Relaxed point defects in Cu10Hg3Zn2Sn5S20 (C2)

Each is one defect in a periodic cell, named by the atoms that it adds and removes. Nearby atoms may have rearranged, and its site needn't be the most stable one. Unless it was free, the lattice is the bulk crystal's, which may come from another functional.

Sn in place of one Zn atom (Cu30Hg9S60Sn16Zn5, charge +2), loosely relaxed in r2SCAN:
120
Lattice="6.1092 -8.2626 -0.001 6.1092 8.2626 -0.001 -0.2057 0 24.6166" pbc="T T T"
S 4.076 -4.061 0.595
S 10.186 -1.307 0.59
S 4.076 1.45 0.59
Cu 8.514 -2.734 1.229
Cu 2.405 0.023 1.227
Cu 8.513 2.773 1.226
S 6.809 -6.91 2.003
S 6.806 -1.409 2.006
S 6.803 4.097 1.998
Sn 4.834 -2.742 2.486
Sn 10.944 0.02 2.474
Sn 4.83 2.768 2.484
S 8.95 -4.166 2.976
S 2.841 -1.413 2.969
S 8.946 1.336 2.969
Cu 7.224 -5.471 3.724
Cu 7.23 0.029 3.729
Cu 7.238 5.53 3.717
S 5.581 -4.032 4.443
S 5.581 1.463 4.425
S 5.591 6.97 4.421
Hg 9.645 -2.714 4.926
Hg 3.555 0.012 4.926
Hg 9.678 2.747 4.925
S 7.624 -1.27 5.596
S 1.513 1.481 5.586
S 7.622 4.214 5.567
Cu 12.082 0.04 6.24
Cu 5.993 -2.716 6.286
Cu 6.005 2.764 6.262
S 4.255 -1.398 7
S 10.356 1.339 7.012
S 4.274 4.092 6.973
Sn 2.262 2.836 7.433
Sn 2.366 -2.836 7.465
Sn 8.388 -0.003 7.512
S 6.452 6.879 7.997
S 6.464 -4.064 8.108
S 6.492 1.436 8.089
Cu 4.722 -5.457 8.711
Cu 4.803 0.014 8.729
Cu 4.73 5.52 8.704
S 9.072 -1.433 9.391
S 3.045 1.37 9.37
S 9.059 4.076 9.423
Zn 7.194 -2.75 9.922
Sn 1.077 -0.017 9.926
Zn 7.176 2.729 9.919
S 5.316 4.096 10.424
S 5.234 -6.866 10.475
S 5.323 -1.419 10.454
Cu 3.594 -2.77 11.144
Cu 9.624 -0.003 11.119
Cu 3.583 2.764 11.143
S 7.936 -4.103 11.706
S 7.902 1.41 11.72
S 1.84 -1.418 11.814
Sn 6.017 -0.022 12.344
Sn 6.029 -5.446 12.421
Sn 5.926 5.415 12.385
S 4.075 -4.101 12.944
S 10.205 -1.331 12.913
S 4.112 1.399 12.918
Cu 8.481 -2.748 13.518
Cu 8.466 2.739 13.539
Cu 2.389 0.002 13.564
S 6.711 -6.949 14.19
S 6.703 -1.438 14.188
S 6.711 4.058 14.214
Zn 4.818 -2.743 14.765
Zn 10.928 -0.009 14.764
Zn 4.82 2.734 14.764
S 9.052 1.304 15.238
S 2.946 4.064 15.224
S 2.93 -1.449 15.251
Cu 7.28 -5.504 15.913
Cu 7.275 -0.001 15.911
Cu 7.266 5.504 15.931
S 5.543 -4.096 16.52
S 5.547 1.407 16.529
S 5.54 6.92 16.527
Sn 9.726 -2.752 17.1
Sn 3.619 0.014 17.118
Sn 9.73 2.76 17.101
S 7.75 -1.44 17.618
S 1.637 1.321 17.625
S 7.753 4.064 17.627
Cu 6.019 -2.75 18.339
Cu -0.094 0.007 18.341
Cu 6.018 2.757 18.343
S 4.394 -1.282 19.015
S 10.503 1.478 19.011
S 4.396 4.231 19.008
Hg 2.37 -2.733 19.628
Hg 8.481 0.02 19.617
Hg 2.372 2.784 19.626
S 6.423 -4.061 20.18
S 6.425 1.444 20.18
S 6.425 6.955 20.177
Cu 4.772 -5.487 20.873
Cu 4.773 0.019 20.875
Cu 4.773 5.53 20.87
S 3.057 -4.164 21.624
S 9.167 -1.408 21.619
S 3.058 1.347 21.62
Sn 7.181 -2.737 22.086
Sn 1.072 0.015 22.086
Sn 7.181 2.767 22.086
S 5.198 -6.93 22.595
S 5.198 -1.422 22.598
S 5.199 4.086 22.591
Cu 3.49 -2.739 23.368
Cu 9.599 0.015 23.364
Cu 3.49 2.771 23.364
S 7.936 -4.048 24.006
S 1.824 -1.295 24.007
S 7.932 1.456 24.006
Hg 5.91 -5.489 24.577
Hg 5.908 0.013 24.585
Hg 5.909 5.523 24.576

Zn in place of one Cu atom (Cu59Hg18S120Sn30Zn13, charge +1), relaxed in r2SCAN:
240
Lattice="-12.2184 -5.5084 0.002 6.1092 -13.771 -0.001 5.9035 -2.7542 24.6156" pbc="T T T"
Hg -0.065 -2.822 0.021
S -2.02 -12.3 0.603
S -8.132 -9.557 0.602
S 4.08 -9.549 0.609
S -2.014 -6.791 0.603
S -8.075 -4.023 0.599
S -2.031 -1.279 0.589
Cu -3.697 -13.73 1.245
Cu 2.405 -10.987 1.24
Cu -3.689 -8.231 1.243
Zn -9.804 -5.47 1.239
Cu 2.412 -5.483 1.244
Cu -3.695 -2.725 1.242
S -5.457 -17.895 2.015
S 0.697 -15.177 2.021
S -5.409 -12.412 2.028
S 0.7 -9.664 2.028
S -5.395 -6.899 2.036
S 0.705 -4.161 2.038
Sn 4.8 -13.784 2.54
Sn -7.385 -13.744 2.53
Sn -1.279 -10.994 2.526
Sn -7.354 -8.262 2.508
Sn -1.281 -5.498 2.534
Sn -1.279 -16.478 2.571
S -3.265 -15.148 3
S 2.855 -12.404 2.992
S -3.258 -9.653 2.996
S -9.338 -6.905 3.043
S 2.848 -6.902 2.994
S -3.252 -4.14 2.997
Cu -4.956 -16.472 3.78
Cu 1.142 -13.732 3.762
Cu -4.971 -10.974 3.771
Cu 1.138 -8.226 3.767
Cu -4.952 -5.47 3.78
Cu 1.127 -2.714 3.772
S -6.644 -15.072 4.438
S -0.531 -12.316 4.436
S -6.65 -9.556 4.442
S -0.531 -6.81 4.443
S -6.629 -4.059 4.449
S -0.536 -1.3 4.451
Hg -8.7 -11.016 5.043
Hg -2.58 -8.257 5.041
Hg -2.582 -13.735 5.06
Hg 3.523 -10.995 5.051
Hg -8.682 -5.432 5.135
Hg -2.597 -2.755 5.055
S -4.617 -17.784 5.633
S 1.509 -15.036 5.625
S -4.607 -12.282 5.627
S 1.503 -9.531 5.625
S -4.596 -6.782 5.632
S 1.509 -4.021 5.622
Cu -0.115 -16.519 6.306
Cu -6.233 -13.766 6.298
Cu 5.981 -13.765 6.306
Cu -0.122 -11.014 6.297
Cu -6.223 -8.264 6.303
Cu -0.119 -5.505 6.297
S -1.851 -15.203 7.019
S 4.253 -12.446 7.023
S -1.85 -9.695 7.022
S -7.957 -6.953 7.025
S 4.259 -6.939 7.021
S -1.848 -4.188 7.024
Sn -3.835 -16.506 7.569
Sn 2.273 -13.764 7.561
Sn -3.831 -11.01 7.559
Sn 2.275 -8.256 7.557
Sn -3.831 -5.502 7.561
Sn 2.268 -2.751 7.562
S 0.361 -17.858 8.112
S -5.754 -15.098 8.11
S 6.466 -15.101 8.109
S 0.359 -12.347 8.108
S -5.748 -9.596 8.112
S 0.361 -6.838 8.108
Cu -1.355 -13.757 8.745
Cu -7.465 -11.004 8.747
Cu 4.752 -11.001 8.746
Cu -1.355 -8.248 8.744
Cu -7.463 -5.498 8.749
Cu -1.357 -2.74 8.746
S -3.149 -17.978 9.395
S 2.959 -15.223 9.397
S -3.149 -12.468 9.397
S 2.958 -9.712 9.397
S -3.149 -6.96 9.399
S 2.96 -4.206 9.398
Zn 1.07 -16.534 9.926
Zn -5.039 -13.777 9.926
Zn 7.179 -13.779 9.925
Zn 1.07 -11.025 9.924
Zn -5.039 -8.271 9.926
Zn 1.07 -5.518 9.925
S -0.798 -15.2 10.454
S -6.907 -12.446 10.457
S 5.312 -12.446 10.453
S -0.798 -9.691 10.454
S -6.907 -6.938 10.459
S -0.798 -4.184 10.454
Cu -2.557 -16.545 11.116
Cu 3.551 -13.79 11.115
Cu -2.557 -11.036 11.116
Cu -8.667 -8.283 11.119
Cu 3.551 -8.281 11.115
Cu -2.558 -5.528 11.117
S 1.814 -17.891 11.703
S -4.295 -15.136 11.702
S 7.923 -15.136 11.7
S 1.814 -12.381 11.702
S -4.296 -9.628 11.703
S 1.813 -6.874 11.702
Sn -0.101 -13.776 12.31
Sn -6.212 -11.021 12.313
Sn 6.007 -11.022 12.31
Sn -0.103 -8.269 12.311
Sn -6.211 -5.513 12.314
Sn -0.103 -2.76 12.311
S -2.019 -17.886 12.912
S 4.091 -15.131 12.91
S -2.018 -12.378 12.911
S 4.09 -9.623 12.91
S -2.019 -6.87 12.912
S 4.089 -4.116 12.912
Cu 2.36 -16.542 13.497
Cu -3.751 -13.788 13.498
Cu 8.467 -13.789 13.495
Cu 2.359 -11.034 13.498
Cu -3.752 -8.28 13.498
Cu 2.356 -5.527 13.498
S 0.594 -15.207 14.16
S -5.518 -12.454 14.162
S 6.702 -12.453 14.159
S 0.592 -9.699 14.161
S -5.517 -6.945 14.163
S 0.592 -4.19 14.161
Zn -1.286 -16.528 14.695
Zn 4.825 -13.777 14.694
Zn -1.285 -11.024 14.695
Zn -7.396 -8.27 14.697
Zn 4.823 -8.271 14.695
Zn -1.285 -5.516 14.695
S 2.94 -17.974 15.218
S -3.17 -15.217 15.219
S 9.049 -15.219 15.216
S 2.941 -12.464 15.218
S -3.169 -9.71 15.218
S 2.94 -6.956 15.218
Cu 1.155 -19.274 15.873
Cu 7.264 -16.52 15.87
Cu 1.156 -13.766 15.871
Cu -4.954 -11.012 15.871
Cu 7.265 -11.011 15.87
Cu 1.155 -8.258 15.872
S -0.564 -17.857 16.501
S 5.546 -15.103 16.501
S -0.564 -12.35 16.501
S -6.673 -9.597 16.504
S 5.545 -9.596 16.501
S -0.563 -6.841 16.503
Sn -2.479 -19.272 17.057
Sn 3.631 -16.518 17.057
Sn -2.479 -13.764 17.06
Sn 3.631 -11.011 17.059
Sn -2.479 -8.254 17.057
Sn 3.628 -5.501 17.058
S 1.65 -15.202 17.596
S -4.461 -12.447 17.596
S 7.76 -12.447 17.595
S 1.651 -9.693 17.596
S -4.46 -6.94 17.6
S 1.65 -4.183 17.596
Cu -0.083 -16.516 18.313
Cu 6.029 -13.763 18.314
Cu -0.08 -11.009 18.311
Cu -6.192 -8.257 18.315
Cu 6.027 -8.255 18.313
Cu -0.081 -5.498 18.312
S -1.71 -20.549 18.986
S 4.406 -17.791 18.989
S -1.71 -15.04 18.99
S 4.403 -12.285 18.989
S -1.709 -9.533 18.985
S 4.399 -6.78 18.986
Hg 2.385 -19.242 19.552
Hg 8.492 -16.505 19.569
Hg 2.39 -13.755 19.567
Hg -3.716 -11.007 19.566
Hg 8.494 -11 19.57
Hg 2.385 -8.251 19.573
S 0.329 -17.822 20.171
S 6.439 -15.068 20.17
S 0.329 -12.316 20.166
S -5.778 -9.562 20.176
S 6.437 -9.558 20.171
S 0.329 -6.806 20.166
Cu -1.352 -19.234 20.839
Cu 4.766 -16.484 20.848
Cu -1.345 -13.73 20.846
Cu 4.766 -10.978 20.847
Cu -1.343 -8.223 20.836
Cu 4.76 -5.469 20.837
S 3.058 -15.159 21.617
S -3.058 -12.406 21.619
S 9.16 -12.405 21.617
S 3.054 -9.655 21.618
S -3.046 -6.893 21.609
S 3.05 -4.15 21.613
Sn 1.078 -16.493 22.072
Sn 7.181 -13.747 22.08
Sn 1.082 -11.008 22.076
Sn 7.189 -8.251 22.084
Sn -5.04 -8.204 22.052
Sn 1.07 -5.489 22.077
S -0.92 -20.679 22.58
S 5.204 -17.924 22.588
S -0.907 -15.172 22.584
S 5.205 -12.415 22.587
S -0.908 -9.67 22.57
S 5.207 -6.908 22.573
Cu 3.486 -19.24 23.351
Cu -2.614 -16.496 23.374
Cu 9.59 -16.493 23.356
Cu 3.497 -13.74 23.372
Cu -2.6 -11.001 23.375
Cu 3.498 -8.232 23.368
S 1.833 -17.795 24.006
S 7.927 -15.054 24.005
S 1.822 -12.299 24.01
S -4.323 -9.577 23.978
S 7.933 -9.549 24.011
S 1.822 -6.788 24.007
Hg -0.216 -19.204 24.538
Hg 5.906 -16.51 24.607
Hg -0.186 -13.778 24.6
Hg 5.913 -11.018 24.611
Hg -0.128 -8.324 24.571

Hg in place of one Cu atom (Cu59Hg19S120Sn30Zn12, charge +1), relaxed in r2SCAN:
240
Lattice="-12.2184 -5.5084 0.002 6.1092 -13.771 -0.001 5.9035 -2.7542 24.6156" pbc="T T T"
Hg -0.107 -2.848 0.019
S -7.921 -3.902 0.517
S -2.017 -12.305 0.603
S -8.133 -9.548 0.602
S 4.06 -9.525 0.605
S -2.017 -6.795 0.603
S -2.027 -1.262 0.595
Cu -3.696 -13.735 1.241
Cu 2.399 -10.976 1.24
Cu -3.691 -8.234 1.245
Hg -9.802 -5.485 1.228
Cu 2.408 -5.471 1.246
Cu -3.689 -2.715 1.243
S 0.727 -15.144 2.036
S -5.405 -12.415 2.027
S 0.692 -9.657 2.03
S -5.399 -6.907 2.049
S 0.69 -4.161 2.042
S -5.592 -17.758 2.084
Sn -7.391 -13.736 2.53
Sn -1.281 -10.996 2.526
Sn -7.339 -8.296 2.54
Sn -1.29 -5.504 2.539
Sn -1.249 -16.447 2.564
Sn 4.763 -13.762 2.563
S -3.263 -15.152 2.998
S 2.818 -12.383 3.008
S -3.259 -9.656 2.996
S 2.842 -6.892 2.997
S -3.256 -4.138 2.996
S -9.315 -7.02 3.22
Cu -4.965 -16.417 3.848
Cu 1.13 -13.719 3.789
Cu -4.953 -10.994 3.776
Cu 1.135 -8.221 3.769
Cu -4.951 -5.47 3.786
Cu 1.084 -2.763 3.822
S -0.547 -12.308 4.448
S -6.624 -4.049 4.441
S -6.666 -15.03 4.472
S -6.623 -9.589 4.466
S -0.537 -6.81 4.451
S -0.543 -1.296 4.458
Hg -8.697 -11.017 5.049
Hg -2.586 -8.26 5.042
Hg -2.583 -13.744 5.063
Hg 3.52 -10.99 5.056
Hg -2.603 -2.758 5.059
Hg -8.654 -5.404 5.194
S -4.612 -17.778 5.65
S 1.507 -15.034 5.634
S -4.6 -12.29 5.64
S 1.497 -9.525 5.629
S -4.602 -6.784 5.637
S 1.5 -4.051 5.659
Cu -0.116 -16.519 6.309
Cu 5.981 -13.76 6.312
Cu -6.239 -13.743 6.328
Cu -0.126 -11.007 6.305
Cu -6.219 -8.273 6.313
Cu -0.132 -5.52 6.316
S -1.85 -15.204 7.027
S 4.252 -12.441 7.027
S -1.855 -9.69 7.029
S 4.247 -6.928 7.042
S -1.854 -4.189 7.029
S -7.946 -6.964 7.06
Sn -3.834 -16.5 7.587
Sn 2.274 -13.762 7.566
Sn -3.828 -11.013 7.568
Sn 2.27 -8.257 7.564
Sn -3.836 -5.504 7.566
Sn 2.27 -2.753 7.576
S 0.358 -17.859 8.116
S -5.757 -15.095 8.12
S 6.466 -15.1 8.112
S 0.358 -12.346 8.11
S -5.746 -9.602 8.123
S 0.354 -6.846 8.124
Cu -1.358 -2.74 8.748
Cu -1.353 -13.756 8.75
Cu -7.465 -10.999 8.765
Cu 4.751 -11 8.751
Cu -1.361 -8.252 8.755
Cu -7.459 -5.496 8.771
S -3.149 -17.979 9.405
S 2.958 -15.223 9.4
S -3.147 -12.471 9.405
S 2.957 -9.715 9.402
S -3.153 -6.961 9.403
S 2.956 -4.209 9.414
Zn 1.07 -16.533 9.927
Zn -5.037 -13.777 9.933
Zn 7.178 -13.78 9.929
Zn 1.069 -11.026 9.925
Zn -5.038 -8.273 9.933
Zn 1.068 -5.52 9.932
S -0.798 -15.201 10.456
S -6.906 -12.449 10.464
S 5.311 -12.447 10.455
S -0.8 -9.696 10.46
S -6.904 -6.941 10.472
S -0.8 -4.184 10.456
Cu -2.555 -16.544 11.122
Cu 3.551 -13.79 11.116
Cu -2.557 -11.038 11.121
Cu -8.665 -8.282 11.127
Cu 3.551 -8.283 11.118
Cu -2.557 -5.528 11.119
S 1.816 -17.889 11.702
S -4.294 -15.138 11.704
S 7.923 -15.137 11.702
S 1.814 -12.382 11.702
S -4.294 -9.63 11.707
S 1.813 -6.877 11.706
Sn -0.1 -13.777 12.31
Sn -6.212 -11.022 12.317
Sn 6.007 -11.022 12.309
Sn -0.104 -8.271 12.313
Sn -6.206 -5.511 12.32
Sn -0.102 -2.76 12.311
S -2.016 -17.887 12.914
S 4.093 -15.131 12.909
S -2.017 -12.381 12.914
S 4.09 -9.627 12.91
S -2.018 -6.871 12.912
S 4.087 -4.12 12.914
Cu 2.363 -16.541 13.495
Cu -3.75 -13.789 13.497
Cu 8.469 -13.788 13.494
Cu 2.358 -11.036 13.498
Cu -3.749 -8.282 13.5
Cu 2.354 -5.53 13.499
S 0.598 -15.207 14.157
S -5.517 -12.458 14.16
S 6.705 -12.453 14.155
S 0.593 -9.701 14.162
S -5.514 -6.949 14.163
S 0.592 -4.191 14.16
Zn -1.279 -16.527 14.691
Zn 4.829 -13.776 14.69
Zn -1.283 -11.026 14.695
Zn -7.395 -8.269 14.691
Zn 4.824 -8.274 14.693
Zn -1.281 -5.519 14.694
S 2.944 -17.976 15.212
S -3.166 -15.221 15.212
S 9.05 -15.22 15.212
S 2.943 -12.467 15.215
S -3.167 -9.713 15.218
S 2.94 -6.96 15.215
Cu 1.159 -19.275 15.866
Cu 7.266 -16.521 15.867
Cu 1.157 -13.766 15.867
Cu -4.952 -11.015 15.866
Cu 7.266 -11.011 15.862
Cu 1.156 -8.259 15.87
S -0.558 -17.861 16.492
S 5.55 -15.103 16.496
S -0.562 -12.353 16.499
S -6.674 -9.601 16.489
S 5.547 -9.6 16.496
S -0.561 -6.843 16.502
Sn -2.477 -19.269 17.049
Sn 3.635 -16.517 17.047
Sn -2.477 -13.768 17.052
Sn 3.631 -11.012 17.054
Sn -2.477 -8.255 17.055
Sn 3.629 -5.503 17.052
S 1.655 -15.203 17.589
S -4.46 -12.454 17.587
S 7.764 -12.443 17.585
S 1.652 -9.695 17.593
S -4.457 -6.938 17.593
S 1.654 -4.182 17.593
Cu -0.07 -16.525 18.301
Cu 6.034 -13.757 18.3
Cu -0.078 -11.011 18.307
Cu 6.03 -8.262 18.306
Cu -6.199 -8.249 18.287
Cu -0.076 -5.498 18.308
S -1.706 -20.544 18.978
S 4.41 -17.788 18.98
S -1.701 -15.057 18.97
S 4.407 -12.287 18.983
S -1.705 -9.535 18.983
S 4.399 -6.789 18.975
Hg 2.388 -19.235 19.541
Hg 8.498 -16.504 19.566
Hg 2.397 -13.756 19.557
Hg -3.716 -11.007 19.554
Hg 8.497 -11.001 19.564
Hg 2.385 -8.256 19.573
S -5.791 -9.568 20.124
S 0.331 -17.821 20.167
S 6.453 -15.053 20.156
S 0.331 -12.325 20.156
S 6.439 -9.567 20.162
S 0.333 -6.805 20.162
Cu -1.351 -19.232 20.834
Cu 4.775 -16.462 20.82
Cu -1.326 -13.76 20.824
Cu 4.769 -10.985 20.843
Cu -1.34 -8.222 20.832
Cu 4.762 -5.475 20.82
S 3.065 -15.154 21.612
S -3.038 -12.441 21.575
S 9.165 -12.398 21.615
S 3.057 -9.664 21.613
S -3.045 -6.892 21.601
S 3.061 -4.15 21.604
Sn -5.046 -8.217 21.995
Sn 1.083 -16.488 22.064
Sn 7.187 -13.741 22.076
Sn 1.092 -11.022 22.066
Sn 7.191 -8.251 22.068
Sn 1.082 -5.487 22.071
S 5.2 -6.923 22.547
S -0.915 -20.686 22.567
S 5.237 -17.883 22.556
S -0.9 -15.17 22.583
S 5.207 -12.415 22.586
S -0.887 -9.67 22.561
Cu 3.506 -19.18 23.283
Cu -2.544 -11.051 23.317
Cu -2.621 -16.477 23.366
Cu 9.59 -16.492 23.351
Cu 3.501 -13.742 23.372
Cu 3.503 -8.245 23.363
S -4.349 -9.718 23.807
S 1.832 -17.794 23.995
S 7.934 -15.045 24.003
S 1.824 -12.302 24.01
S 7.927 -9.533 24.008
S 1.851 -6.777 24.001
Hg -0.24 -19.182 24.503
Hg 5.915 -16.509 24.609
Hg -0.188 -13.776 24.604
Hg 5.916 -11.015 24.606
Hg -0.079 -8.349 24.569

Cu in place of one Hg atom (Cu61Hg17S120Sn30Zn12, charge -1), relaxed in r2SCAN:
240
Lattice="-12.2184 -5.5084 0.002 6.1092 -13.771 -0.001 5.9035 -2.7542 24.6156" pbc="T T T"
Cu -6.11 -16.512 0.008
Hg -6.11 -11.029 0.005
Hg 0.013 -8.265 0.004
Hg -6.11 -5.49 0.003
Hg 0.007 -2.736 0.004
S 4.266 -9.696 0.545
S -2.058 -12.346 0.609
S -8.135 -9.553 0.605
S -2.019 -6.806 0.607
S -8.135 -4.048 0.611
S -2.02 -1.293 0.611
Cu -3.749 -13.809 1.196
Cu 2.488 -10.98 1.214
Cu -3.695 -8.244 1.241
Cu 2.424 -5.505 1.235
Cu -9.867 -5.435 1.226
Cu -3.691 -2.735 1.246
S -5.468 -17.802 1.828
S 0.704 -15.185 2.02
S -5.414 -12.436 2.024
S 0.729 -9.698 2.001
S -5.409 -6.923 2.02
S 0.712 -4.177 2.016
Sn -1.277 -16.511 2.521
Sn -7.375 -13.827 2.452
Sn 4.885 -13.689 2.469
Sn -1.268 -11.015 2.501
Sn -7.405 -8.231 2.521
Sn -1.272 -5.494 2.524
S -3.259 -15.174 2.987
S 2.857 -12.422 2.981
S -3.252 -9.671 2.988
S 2.872 -6.952 2.965
S -9.388 -6.877 2.971
S -3.255 -4.158 2.999
Cu -4.992 -16.524 3.668
Cu -4.976 -10.988 3.75
Cu 1.146 -8.255 3.741
Cu 1.142 -2.72 3.743
Cu 1.15 -13.744 3.754
Cu -4.97 -5.483 3.758
S -6.63 -15.081 4.42
S -0.524 -12.323 4.428
S -6.648 -9.566 4.426
S -0.52 -6.828 4.428
S -6.638 -4.062 4.437
S -0.515 -1.274 4.395
Hg -2.574 -13.766 5.001
Hg -8.686 -11.037 4.983
Hg 3.547 -11.008 4.993
Hg -2.574 -8.262 5.013
Hg -8.696 -5.496 5.013
Hg -2.545 -2.709 4.999
S -4.607 -17.787 5.58
S 1.515 -15.048 5.62
S -4.601 -12.289 5.617
S 1.514 -9.546 5.619
S -4.596 -6.788 5.621
S 1.52 -4.034 5.604
Cu -0.119 -16.524 6.288
Cu -6.233 -13.775 6.273
Cu 5.997 -13.765 6.268
Cu -0.12 -11.022 6.286
Cu -6.232 -8.267 6.283
Cu -0.114 -5.511 6.279
S -1.854 -15.206 7.011
S 4.261 -12.452 7.007
S -1.851 -9.703 7.014
S -7.963 -6.944 7.007
S 4.256 -6.946 7.005
S -1.847 -4.185 6.998
Sn -3.837 -16.527 7.523
Sn 2.284 -13.767 7.543
Sn -3.833 -11.017 7.545
Sn 2.279 -8.264 7.541
Sn -3.824 -5.502 7.54
Sn 2.278 -2.756 7.535
S 0.365 -17.862 8.103
S -5.747 -15.106 8.098
S 6.474 -15.104 8.092
S 0.365 -12.355 8.105
S -5.748 -9.598 8.104
S 0.364 -6.845 8.101
Cu -1.356 -13.765 8.734
Cu -7.466 -11.013 8.731
Cu 4.755 -11.01 8.731
Cu -1.355 -8.255 8.734
Cu -7.467 -5.5 8.731
Cu -1.354 -2.746 8.728
S -3.154 -17.978 9.38
S 2.961 -15.226 9.391
S -3.151 -12.473 9.394
S 2.959 -9.718 9.392
S -3.149 -6.961 9.39
S 2.959 -4.207 9.388
Zn 1.074 -16.539 9.915
Zn -5.037 -13.787 9.916
Zn 7.183 -13.784 9.912
Zn 1.073 -11.031 9.917
Zn -5.036 -8.275 9.915
Zn 1.074 -5.522 9.915
S -6.906 -6.942 10.449
S -0.795 -4.185 10.449
S -0.796 -15.207 10.451
S -6.906 -12.45 10.452
S 5.313 -12.451 10.45
S -0.796 -9.695 10.452
Cu -2.562 -16.551 11.106
Cu 3.55 -13.794 11.111
Cu -2.559 -11.041 11.112
Cu -8.669 -8.285 11.111
Cu 3.551 -8.287 11.113
Cu -2.558 -5.529 11.11
S 1.809 -17.895 11.702
S -4.301 -15.142 11.706
S 7.919 -15.139 11.703
S 1.807 -12.389 11.705
S -4.299 -9.632 11.703
S 1.811 -6.877 11.704
Sn -0.107 -13.788 12.314
Sn -6.214 -11.031 12.313
Sn 6.004 -11.032 12.313
Sn -0.103 -8.276 12.312
Sn -6.215 -5.523 12.311
Sn -0.104 -2.767 12.312
S -2.022 -17.892 12.908
S 4.088 -15.137 12.911
S -2.022 -12.385 12.913
S 4.088 -9.63 12.914
S -2.019 -6.873 12.91
S 4.09 -4.118 12.911
Cu 2.353 -16.55 13.503
Cu -3.759 -13.797 13.508
Cu 8.465 -13.799 13.509
Cu 2.352 -11.043 13.504
Cu -3.754 -8.286 13.503
Cu 2.357 -5.531 13.504
S 0.588 -15.214 14.168
S -5.522 -12.455 14.171
S 6.697 -12.458 14.166
S 0.587 -9.703 14.167
S -5.521 -6.948 14.166
S 0.589 -4.194 14.166
Zn -1.289 -16.55 14.705
Zn 4.819 -13.789 14.703
Zn -1.29 -11.036 14.704
Zn -7.398 -8.279 14.707
Zn 4.821 -8.282 14.705
Zn -1.289 -5.525 14.703
S 2.94 -17.979 15.224
S -3.167 -15.224 15.229
S 9.054 -15.223 15.234
S 2.94 -12.47 15.226
S -3.168 -9.713 15.226
S 2.942 -6.959 15.227
Cu 1.154 -19.279 15.883
Cu 7.264 -16.524 15.882
Cu 1.155 -13.773 15.884
Cu -4.955 -11.012 15.888
Cu 7.265 -11.017 15.884
Cu 1.155 -8.261 15.882
S -0.571 -17.866 16.517
S 5.537 -15.111 16.511
S -0.57 -12.357 16.513
S -6.677 -9.594 16.522
S 5.538 -9.603 16.517
S -0.569 -6.844 16.512
Sn -2.48 -19.287 17.098
Sn 3.622 -16.528 17.077
Sn -2.489 -13.767 17.081
Sn 3.622 -11.021 17.081
Sn -2.487 -8.259 17.077
Sn 3.627 -5.504 17.077
S 1.646 -15.209 17.611
S 7.755 -12.457 17.607
S -4.46 -12.44 17.621
S 1.646 -9.697 17.61
S -4.463 -6.943 17.612
S 1.65 -4.185 17.612
Cu -0.087 -16.529 18.343
Cu 6.019 -13.773 18.334
Cu -0.092 -11.013 18.332
Cu 6.023 -8.255 18.335
Cu -0.086 -5.502 18.332
Cu -6.2 -8.253 18.351
S -1.707 -20.544 19.041
S 4.389 -17.803 19.001
S -1.718 -15.05 19.001
S 4.38 -12.306 19.005
S -1.72 -9.536 19.002
S 4.397 -6.774 19.009
Hg 2.362 -19.268 19.622
Hg 8.493 -16.516 19.611
Hg 2.37 -13.796 19.636
Hg -3.765 -10.976 19.632
Hg 8.486 -11.025 19.614
Hg 2.37 -8.238 19.602
S 0.318 -17.83 20.195
S 6.426 -15.084 20.184
S 0.326 -12.323 20.181
S 6.437 -9.568 20.182
S -5.797 -9.532 20.224
S 0.324 -6.8 20.191
Cu 4.76 -16.506 20.876
Cu -1.334 -13.753 20.868
Cu 4.769 -10.993 20.86
Cu -1.348 -8.225 20.864
Cu 4.763 -5.467 20.882
Cu -1.312 -19.279 20.951
S -3.053 -12.429 21.621
S 9.162 -12.43 21.63
S 3.054 -9.668 21.618
S -3.063 -6.913 21.635
S 3.028 -15.212 21.654
S 3.063 -4.128 21.655
Sn 7.178 -13.762 22.097
Sn 1.071 -11.004 22.096
Sn 7.191 -8.265 22.108
Sn 1.068 -5.469 22.108
Sn 1.057 -16.58 22.167
Sn -5.089 -8.18 22.152
S 5.166 -17.951 22.614
S -0.905 -15.191 22.599
S 5.196 -12.432 22.598
S -0.905 -9.671 22.594
S 5.214 -6.924 22.601
S -0.847 -20.556 22.791
Cu 3.414 -19.24 23.403
Cu -2.572 -16.564 23.422
Cu 9.666 -16.452 23.395
Cu 3.495 -13.767 23.385
Cu -2.616 -10.996 23.369
Cu 3.501 -8.247 23.373
S 7.927 -15.071 24.007
S 1.821 -12.317 24.009
S -4.286 -9.555 24.007
S 7.96 -9.592 24.01
S 1.831 -6.803 24.008
S 1.635 -17.96 24.071
Hg 5.903 -16.514 24.609
